Relaxed point defects in LaGeAsO6 (P312)

Each is one defect in a periodic cell, named by the atoms that it adds and removes. Nearby atoms may have rearranged, and its site needn't be the most stable one. Unless it was free, the lattice is the bulk crystal's, which may come from another functional.

One O vacancy (As8Ge8La8O47), relaxed in r2SCAN:
71
Lattice="0 -8.5475 -5.2491 0 -8.5475 5.2491 -9.8698 0 15.7473" pbc="T T T"
Ge -0.075 -5.65 -2.603
O -1.877 -8.53 -1.562
O -0.519 -4.228 1.518
O -0.967 -15.517 1.6
O -0.673 -12.739 1.591
O -0.898 -10.127 1.572
O -3.038 -8.47 1.58
O -0.937 -6.936 1.6
O -0.887 -1.628 1.561
As -0.007 -11.352 2.602
Ge -2.462 -9.93 2.608
As -2.463 -7.066 2.601
O -1.642 -14.439 3.649
O -3.99 -6.936 3.587
O -1.5 -2.72 3.618
O -1.496 -11.141 3.668
O -4.005 -10.227 3.678
O -1.894 -8.47 3.687
O -1.55 -5.881 3.672
La -2.452 -12.751 5.225
La -4.933 -8.52 5.222
La -0.111 -8.531 5.189
La -2.546 -4.251 5.217
O -3.38 -5.981 6.747
O -5.483 -4.221 6.742
O -3.312 -14.397 6.797
O -5.537 -12.736 6.782
O -3.436 -11.22 6.83
O -3.037 -8.557 6.817
O -5.924 -6.939 6.785
O -3.441 -2.583 6.765
O -5.823 -10.139 6.885
Ge -4.966 -14.268 7.746
Ge -4.917 -5.715 7.805
As -4.882 -2.877 7.847
As -4.945 -11.401 7.874
Ge -7.395 -9.968 7.906
Ge -2.463 -9.992 7.882
As -2.48 -7.157 7.862
As -7.386 -7.123 7.895
O -4.224 -4.28 8.803
O -4.411 -12.838 8.888
O -6.451 -11.231 8.942
O -3.998 -6.987 8.856
O -6.467 -5.884 8.862
O -4.002 -10.252 8.954
O -6.803 -8.495 8.974
O -6.362 -2.899 8.955
La -7.419 -12.922 10.439
La -4.873 -8.563 10.504
La -7.423 -4.416 10.537
O -5.848 -6.817 11.81
O -8.45 -5.867 12.04
O -8.305 -14.484 12.076
O -8.308 -11.099 12.092
O -8.366 -2.659 12.084
O -5.864 -10.123 12.204
As -7.529 -7.178 13.002
As -9.857 -11.394 13.088
Ge -7.32 -10.15 13.395
O -6.531 -6.036 14.034
O -9.239 -12.773 14.127
O -8.878 -15.451 14.216
O -9.005 -10.215 14.191
O -8.976 -6.821 14.236
O -9.32 -4.186 14.172
O -8.971 -1.601 14.178
O -6.884 -8.779 14.452
La -9.769 -8.489 15.737
O -8.004 -8.507 17.39
Ge -9.849 -5.684 18.371
